Relaxed structures from a DFT study of P on Ga's site at the As core of the 90° Shockley partial in GaAs (F-43m)

They can include metastable forms and reference structures, such as a clean host or a free molecule. Learned potentials proposed many of the starting structures, and made any amorphous part.

The defect in the dipole's cell (As288Ga287P, charge -3, net moment 1 μB), relaxed in r2SCAN:
576
Lattice="19.6274 -19.6999 0.0151 21.968 19.6999 -0.0305 0 0 16.0337" pbc="T T T"
As 20.419 -16.841 0.01
Ga 22.707 -16.003 0.01
As 15.63 -13.588 0.008
As 22.612 -13.546 0.006
Ga 17.955 -12.751 0.01
As 10.969 -10.282 0.014
As 17.948 -10.283 0.007
Ga 20.27 -9.455 0.004
As 20.316 -6.994 0.006
Ga 22.634 -6.161 0.001
Ga 29.502 -6.187 0.003
Ga 8.6 -6.12 0.013
As 29.564 -3.758 0.005
As 36.261 -3.811 -0.004
As 8.511 -3.661 0.015
As 22.753 -3.706 0.004
Ga 3.825 -2.871 0.011
Ga 18.19 -2.882 0.001
Ga 25.073 -2.867 -0.004
As 38.292 -0.585 -0.003
As 18.523 -0.437 0
As 25.342 -0.417 -0.002
P 36.066 0.25 -0.002
Ga 1.129 0.402 0.017
As 28.093 2.849 0.002
As 35.301 2.766 -0.007
As 21.129 2.858 -0.004
Ga 30.505 3.607 0.034
Ga 37.635 3.637 -0.019
Ga 16.637 3.746 -0.003
Ga 23.463 3.69 -0.001
As 23.579 6.148 -0.005
As 30.563 6.099 0.015
As 16.708 6.18 -0.003
Ga 32.912 6.913 -0.01
Ga 19.004 6.982 -0.009
Ga 25.909 6.97 0
As 19.027 9.426 -0.01
As 25.947 9.432 -0.007
Ga 14.432 10.222 0.01
Ga 21.327 10.247 -0.014
Ga 28.273 10.256 0.001
As 14.41 12.652 0.035
As 21.295 12.697 -0.019
As 28.252 12.722 -0.012
Ga 16.694 13.462 -0.011
Ga 23.593 13.53 -0.019
As 23.495 15.984 -0.027
Ga 18.913 16.664 -0.016
Ga 31.838 -2.897 0.064
As 3.47 -0.419 0.076
Ga 7.916 0.401 0.054
As 32.285 -0.532 0.174
Ga 13.883 0.619 0.272
Ga 11.64 0.613 1.305
Ga 12.179 -6.061 1.94
As 12.243 -3.575 1.851
As 34.847 -0.451 1.863
As 10.961 2.936 1.895
Ga 8.703 7.033 1.942
As 16.941 -16.857 1.994
Ga 19.246 -16.014 2.007
As 19.149 -13.556 2.009
As 26.045 -13.496 1.986
Ga 14.441 -12.775 2.017
Ga 21.455 -12.729 2.007
As 14.455 -10.284 2.007
As 21.43 -10.272 2.006
As 28.316 -10.235 1.982
Ga 16.787 -9.452 2.013
Ga 30.629 -9.464 1.991
Ga 9.814 -9.403 2.021
Ga 23.733 -9.435 2.005
As 16.835 -6.98 2.018
As 23.768 -6.985 2.004
As 30.635 -7.038 1.991
As 9.83 -6.905 2.011
Ga 19.173 -6.166 2.013
Ga 26.076 -6.166 1.996
As 5.039 -3.672 2.023
As 19.3 -3.705 2.021
As 26.168 -3.716 1.997
Ga 21.638 -2.87 2.01
Ga 28.474 -2.903 1.99
Ga 35.185 -2.881 1.983
Ga 14.685 -2.817 1.979
As 28.722 -0.454 1.962
As 21.912 -0.419 2.021
Ga 17.496 0.399 2.034
Ga 24.247 0.423 2.002
Ga 39.323 0.396 1.997
As 4.234 2.872 1.999
As 17.708 2.857 2.002
As 24.601 2.868 2.01
Ga 34.088 3.527 2.013
Ga 20.012 3.685 2.006
Ga 26.974 3.677 2.02
Ga 6.487 3.762 1.959
Ga 13.203 3.826 1.966
As 34.077 6.05 1.999
As 20.125 6.141 1.997
As 27.069 6.146 2.009
As 13.264 6.244 1.994
Ga 29.425 6.938 2.03
Ga 15.571 6.985 2
Ga 22.436 6.972 2
As 15.583 9.417 2.006
As 22.477 9.429 1.995
As 29.456 9.43 2.007
Ga 17.877 10.229 1.997
Ga 24.79 10.264 1.996
As 17.85 12.667 1.994
As 24.771 12.725 1.991
Ga 20.141 13.483 2.001
Ga 27.087 13.567 1.995
As 20.056 15.923 2.009
Ga 22.315 16.796 1.98
As 22.008 19.254 1.98
Ga 32.915 -6.186 2.056
As 32.905 -3.75 2.096
Ga 7.356 -2.791 2.061
As 15.204 -0.405 2.061
Ga 4.664 0.425 2.064
As 31.664 2.722 2.052
As 7.047 -0.335 2.201
Ga 31.093 0.264 2.152
As 11.751 -0.362 3.632
Ga 36.002 0.395 3.825
Ga 11.194 -2.754 3.911
Ga 9.85 3.814 3.924
As 9.843 6.246 3.938
As 20.423 -16.833 4.015
Ga 22.715 -16 4.019
As 15.677 -13.553 4.012
As 22.611 -13.547 4.013
Ga 17.99 -12.727 4.014
Ga 24.902 -12.716 4.005
As 10.973 -10.266 4.023
As 17.969 -10.267 4.012
As 24.867 -10.27 4.005
Ga 27.164 -9.46 3.992
Ga 13.298 -9.403 4.002
Ga 20.286 -9.446 4.011
As 20.329 -6.989 4.011
As 27.171 -7.03 3.999
As 13.323 -6.909 3.982
Ga 29.481 -6.295 3.991
Ga 22.645 -6.155 4.008
Ga 15.679 -6.12 4.021
Ga 8.678 -6.006 4.022
As 29.488 -3.887 3.977
As 36.274 -3.765 3.99
As 15.775 -3.652 4.033
As 22.765 -3.703 4.01
As 8.707 -3.496 4.029
Ga 3.804 -2.879 4.018
Ga 18.158 -2.861 4.025
Ga 25.085 -2.875 4.003
As 3.47 -0.423 4.018
As 25.343 -0.425 4.006
As 38.305 -0.448 4.02
Ga 1.152 0.414 4.001
Ga 14.048 0.394 4.047
Ga 27.664 0.379 3.958
As 28.134 2.819 4.024
As 35.434 2.825 3.984
As 14.273 2.87 3.955
As 21.135 2.862 4.013
As 7.567 3.005 3.991
Ga 16.572 3.675 3.998
Ga 23.469 3.696 4.012
Ga 37.739 3.684 3.978
As 16.677 6.128 4
As 30.589 6.071 4.044
As 23.587 6.158 4.005
Ga 18.979 6.949 4
Ga 32.927 6.935 3.999
Ga 12.135 7.035 3.996
Ga 25.919 6.989 4.005
As 19.017 9.398 3.996
As 12.133 9.461 3.998
As 25.968 9.459 4
Ga 14.442 10.226 4.006
Ga 21.318 10.228 4.002
Ga 28.301 10.301 4.001
As 14.43 12.655 4.016
As 21.296 12.677 4.003
As 28.311 12.786 3.994
Ga 16.707 13.494 3.993
Ga 23.587 13.524 3.994
As 23.484 15.977 3.99
Ga 18.898 16.791 3.996
Ga 31.723 -3.015 4.12
As 18.495 -0.416 4.091
Ga 20.837 0.411 4.054
Ga 30.575 3.561 4.066
Ga 8.076 0.617 4.289
As 31.226 -0.622 4.553
Ga 10.311 0.607 5.328
As 28.941 -0.585 5.797
As 34.904 -0.468 5.808
As 10.933 2.933 5.905
As 16.966 -16.834 6.026
Ga 19.266 -16.002 6.029
As 19.16 -13.544 6.024
As 26.039 -13.496 6.025
Ga 14.498 -12.721 6.015
Ga 21.465 -12.723 6.022
As 21.434 -10.266 6.018
As 14.481 -10.247 6.004
As 28.312 -10.245 5.997
Ga 30.615 -9.456 6.02
Ga 9.815 -9.398 6.025
Ga 16.811 -9.435 6.016
Ga 23.737 -9.434 6.009
As 16.855 -6.973 6.011
As 23.77 -6.986 6.013
As 30.617 -7.03 6.02
As 9.829 -6.904 6.026
Ga 32.923 -6.269 6.041
Ga 19.19 -6.16 6.016
Ga 26.08 -6.18 6.007
Ga 12.176 -6.06 6.006
As 5.014 -3.698 6.016
As 19.321 -3.705 6.015
As 26.165 -3.737 6.01
As 12.229 -3.571 6.004
Ga 28.474 -2.978 5.971
Ga 21.662 -2.87 6.019
Ga 35.12 -2.931 5.969
Ga 7.317 -2.81 6.014
As 21.983 -0.424 6.034
Ga 24.313 0.422 6.03
Ga 39.388 0.423 6.005
As 4.222 2.878 6.017
As 17.68 2.856 6.012
As 24.614 2.872 6.014
Ga 13.223 3.724 5.968
Ga 19.997 3.679 6.009
Ga 26.98 3.685 6
Ga 34.246 3.663 6.007
Ga 6.486 3.762 6.02
As 20.115 6.137 6.007
As 34.147 6.136 5.999
As 13.25 6.174 5.986
As 27.072 6.153 6.008
Ga 8.704 7.017 5.961
Ga 15.553 6.962 6
Ga 22.429 6.965 6.006
Ga 29.423 6.959 6.017
As 15.578 9.401 6.003
As 22.473 9.421 6.006
As 29.455 9.443 6.007
Ga 17.875 10.218 5.996
Ga 24.785 10.256 6.001
As 17.857 12.659 5.985
As 24.762 12.713 5.998
Ga 20.138 13.51 5.999
Ga 27.074 13.549 5.992
As 20.054 15.962 5.996
Ga 22.325 16.815 5.999
As 22.08 19.278 6.011
As 32.899 -3.845 6.071
Ga 14.639 -2.788 6.059
As 6.761 -0.398 6.094
Ga 4.481 0.416 6.062
Ga 17.305 0.412 6.083
As 31.916 2.794 6.08
As 14.914 -0.335 6.203
Ga 32.638 0.397 6.251
As 10.202 -0.385 7.635
Ga 35.961 0.364 7.831
Ga 10.82 -2.775 7.912
Ga 27.942 0.401 7.945
Ga 9.863 3.782 7.926
As 20.426 -16.83 8.044
Ga 22.713 -15.995 8.037
As 15.67 -13.548 8.028
As 22.619 -13.537 8.029
Ga 17.988 -12.724 8.03
Ga 24.901 -12.67 8.018
As 10.978 -10.262 8.031
As 17.967 -10.259 8.026
As 24.882 -10.227 8.017
Ga 13.311 -9.43 8.014
Ga 20.288 -9.439 8.024
Ga 27.187 -9.416 8.002
As 13.355 -6.953 7.99
As 20.332 -6.98 8.025
As 27.218 -6.972 8.013
Ga 29.528 -6.17 8.026
Ga 8.6 -6.115 8.031
Ga 15.704 -6.149 8.019
Ga 22.654 -6.15 8.022
As 36.263 -3.803 7.962
As 8.511 -3.657 8.034
As 15.832 -3.691 8.014
As 22.786 -3.692 8.024
As 29.592 -3.72 8.017
Ga 3.83 -2.868 8.038
Ga 18.193 -2.877 8.022
Ga 25.117 -2.858 8.018
As 18.527 -0.432 8.022
As 25.521 -0.419 7.974
As 38.27 -0.447 7.977
Ga 20.852 0.41 8.015
As 35.435 2.803 8.006
As 7.621 2.884 8.001
As 21.129 2.861 8.013
As 28.185 2.854 7.979
As 14.348 3.002 8.006
Ga 30.602 3.602 8.042
Ga 23.463 3.694 8.008
Ga 37.741 3.686 8.01
Ga 16.631 3.751 8.014
As 30.597 6.098 8.011
As 9.835 6.216 7.961
As 16.703 6.185 8.011
As 23.578 6.15 8.009
Ga 32.936 6.94 8.005
Ga 12.132 7 7.989
Ga 18.999 6.987 8.01
Ga 25.907 6.973 8.007
As 12.13 9.431 8
As 19.025 9.432 8.009
As 25.947 9.436 8.006
Ga 14.44 10.199 8.01
Ga 21.325 10.253 8.007
Ga 28.273 10.263 8.008
As 14.427 12.624 8.024
As 21.297 12.704 8.006
As 28.252 12.728 8.002
Ga 16.707 13.462 7.98
Ga 23.595 13.536 8.005
As 23.5 15.989 8.005
Ga 18.879 16.788 7.986
Ga 31.924 -3.016 8.137
As 3.492 -0.415 8.117
Ga 1.162 0.416 8.079
Ga 7.912 0.402 8.076
Ga 13.877 0.62 8.29
As 32.504 -0.625 8.519
Ga 11.637 0.614 9.323
As 34.763 -0.633 9.702
As 12.243 -3.573 9.869
As 10.959 2.936 9.912
As 16.953 -16.842 10.048
Ga 19.256 -16.003 10.047
As 19.154 -13.546 10.036
As 26.042 -13.496 10.007
Ga 14.451 -12.772 10.034
Ga 21.461 -12.719 10.031
As 14.46 -10.281 10.026
As 21.439 -10.262 10.027
As 28.307 -10.24 10.005
Ga 30.612 -9.47 10.018
Ga 9.816 -9.396 10.037
Ga 16.792 -9.449 10.032
Ga 23.744 -9.422 10.025
As 16.841 -6.977 10.037
As 23.788 -6.971 10.025
As 30.611 -7.044 10.029
As 9.831 -6.901 10.029
Ga 19.179 -6.161 10.03
Ga 12.18 -6.058 9.959
Ga 26.099 -6.145 10.02
As 5.042 -3.673 10.047
As 19.312 -3.701 10.036
As 26.216 -3.693 10.022
Ga 35.134 -3.048 9.976
Ga 21.655 -2.864 10.024
Ga 28.537 -2.885 10.041
Ga 14.684 -2.816 9.997
As 21.971 -0.416 10.015
As 28.888 -0.44 10.025
Ga 17.49 0.404 10.048
Ga 24.339 0.414 9.979
Ga 39.267 0.403 10.024
As 4.234 2.873 10.026
As 17.705 2.863 10.017
As 24.62 2.866 9.999
Ga 34.115 3.531 10.012
Ga 20.01 3.69 10.019
Ga 26.99 3.67 9.996
Ga 6.485 3.762 9.982
Ga 13.202 3.825 9.983
As 34.089 6.049 10.003
As 20.122 6.146 10.014
As 27.077 6.143 10
As 13.264 6.244 10.012
Ga 8.699 7.029 9.963
Ga 15.572 6.986 10.017
Ga 22.435 6.972 10.013
Ga 29.425 6.954 10.014
As 15.583 9.416 10.022
As 22.478 9.428 10.009
As 29.457 9.44 10.007
Ga 17.873 10.24 10.013
Ga 24.791 10.263 10.011
As 17.838 12.684 10.008
As 24.772 12.724 10.01
Ga 20.124 13.513 10.004
Ga 27.088 13.566 10.013
As 20.024 15.963 9.997
Ga 22.296 16.809 10
As 21.971 19.264 10.012
Ga 32.922 -6.327 10.065
As 32.905 -3.928 10.137
Ga 7.357 -2.791 10.084
As 15.201 -0.404 10.076
Ga 4.67 0.426 10.103
As 31.68 2.778 10.093
As 7.051 -0.335 10.228
Ga 31.22 0.338 10.341
As 11.751 -0.362 11.65
Ga 11.194 -2.753 11.93
As 38.056 -0.463 11.946
Ga 9.852 3.812 11.942
As 20.424 -16.836 12.048
Ga 22.715 -15.996 12.045
As 15.638 -13.597 12.038
As 22.614 -13.542 12.034
Ga 17.96 -12.753 12.037
Ga 24.906 -12.704 12.026
As 10.973 -10.275 12.034
As 17.956 -10.286 12.032
As 24.879 -10.253 12.026
Ga 20.277 -9.455 12.03
Ga 13.294 -9.409 12.021
Ga 27.177 -9.427 12.015
As 20.33 -6.995 12.028
As 27.204 -6.986 12.025
As 13.322 -6.914 11.999
Ga 22.647 -6.153 12.025
Ga 29.51 -6.194 12.036
Ga 15.677 -6.123 12.038
Ga 8.679 -6.008 12.041
As 29.576 -3.76 12.047
As 36.236 -3.767 12.037
As 15.776 -3.654 12.047
As 22.78 -3.699 12.022
As 8.709 -3.499 12.048
Ga 3.796 -2.88 12.036
Ga 18.159 -2.861 12.035
Ga 25.105 -2.862 12.023
As 3.446 -0.425 12.042
As 25.395 -0.414 12.006
Ga 35.58 0.291 12.025
Ga 1.117 0.406 12.03
Ga 20.852 0.409 12.04
Ga 27.731 0.417 12.002
As 35.33 2.767 12.015
As 14.275 2.87 11.971
As 21.142 2.861 12.017
As 28.107 2.861 12.021
As 7.57 3.002 12.009
Ga 37.67 3.628 12.013
Ga 16.573 3.68 12.016
Ga 23.478 3.691 12.011
As 16.676 6.134 12.021
As 30.564 6.126 12.036
As 9.842 6.242 11.956
As 23.592 6.153 12.012
Ga 32.919 6.923 12.013
Ga 12.133 7.031 12.014
Ga 18.978 6.955 12.017
Ga 25.925 6.98 12.009
As 19.011 9.406 12.013
As 12.13 9.455 12.016
As 25.971 9.451 12.009
Ga 14.445 10.201 12.035
Ga 21.314 10.231 12.01
Ga 28.302 10.296 12.013
As 21.286 12.681 12.001
As 28.313 12.781 12.01
Ga 16.69 13.493 12.018
Ga 23.58 13.523 12.008
As 23.473 15.977 12.002
Ga 18.854 16.8 11.989
Ga 31.859 -2.931 12.125
As 18.505 -0.416 12.093
Ga 14.048 0.394 12.063
Ga 30.506 3.65 12.081
As 14.429 12.618 12.058
As 32.349 -0.571 12.259
Ga 8.083 0.616 12.311
Ga 10.316 0.608 13.347
As 10.937 2.933 13.923
Ga 19.225 -16.029 14.046
As 19.137 -13.567 14.041
As 26.04 -13.496 14.041
Ga 14.428 -12.787 14.035
Ga 21.447 -12.734 14.038
As 14.451 -10.294 14.021
As 21.427 -10.275 14.035
As 28.312 -10.244 14.014
Ga 16.784 -9.465 14.032
Ga 30.612 -9.45 14.031
Ga 9.815 -9.408 14.041
Ga 23.732 -9.431 14.026
As 16.842 -6.995 14.026
As 23.772 -6.98 14.03
As 30.618 -7.026 14.04
As 9.83 -6.911 14.042
Ga 19.177 -6.173 14.029
Ga 26.082 -6.152 14.027
Ga 12.175 -6.064 14.023
As 5.013 -3.704 14.028
As 19.311 -3.715 14.024
As 26.184 -3.705 14.032
As 12.231 -3.573 14.021
Ga 21.651 -2.877 14.024
Ga 28.495 -2.884 14.04
Ga 7.315 -2.813 14.029
As 21.965 -0.429 14.029
As 28.77 -0.445 14.018
Ga 24.287 0.422 14.011
Ga 39.212 0.366 13.958
As 4.229 2.876 14.033
As 17.686 2.856 14.026
As 24.599 2.871 14.024
Ga 34.03 3.506 14.027
Ga 13.227 3.722 13.985
Ga 20.006 3.675 14.019
Ga 26.957 3.693 14.028
Ga 6.491 3.763 14.036
As 34.067 6.036 14.013
As 20.12 6.135 14.02
As 13.253 6.171 14.003
As 27.065 6.158 14.024
Ga 8.704 7.019 13.976
Ga 15.553 6.962 14.026
Ga 22.435 6.961 14.017
Ga 29.412 6.968 14.042
As 15.575 9.4 14.04
As 22.473 9.418 14.015
As 29.45 9.448 14.026
Ga 17.869 10.222 14.017
Ga 24.787 10.247 14.014
As 17.841 12.663 14.013
As 24.761 12.706 14.009
Ga 20.129 13.492 14.001
Ga 27.074 13.541 14.007
As 20.038 15.936 13.976
Ga 22.301 16.808 14.005
As 21.967 19.265 14.002
As 16.91 -16.874 14.051
Ga 32.919 -6.255 14.07
As 32.91 -3.851 14.115
Ga 35.133 -2.898 14.061
Ga 14.64 -2.788 14.074
As 6.761 -0.402 14.108
Ga 4.481 0.412 14.071
Ga 17.314 0.411 14.09
As 31.62 2.717 14.067
As 34.683 -0.478 14.203
As 14.92 -0.336 14.216
Ga 31.143 0.219 14.196
As 10.205 -0.387 15.651
Ga 10.82 -2.777 15.927
Ga 9.867 3.782 15.942
Ga 24.894 -12.677 16.032
As 24.873 -10.237 16.031
Ga 13.299 -9.443 16.027
Ga 27.176 -9.426 16.017
As 13.35 -6.963 16.004
As 27.199 -6.988 16.027
Ga 15.698 -6.156 16.032
As 15.829 -3.697 16.029
Ga 20.846 0.408 16.022
Ga 27.672 0.409 15.994
As 7.625 2.884 16.015
As 14.352 3.001 16.023
As 9.837 6.217 15.975
Ga 12.134 6.999 16.003
As 12.132 9.429 16.008
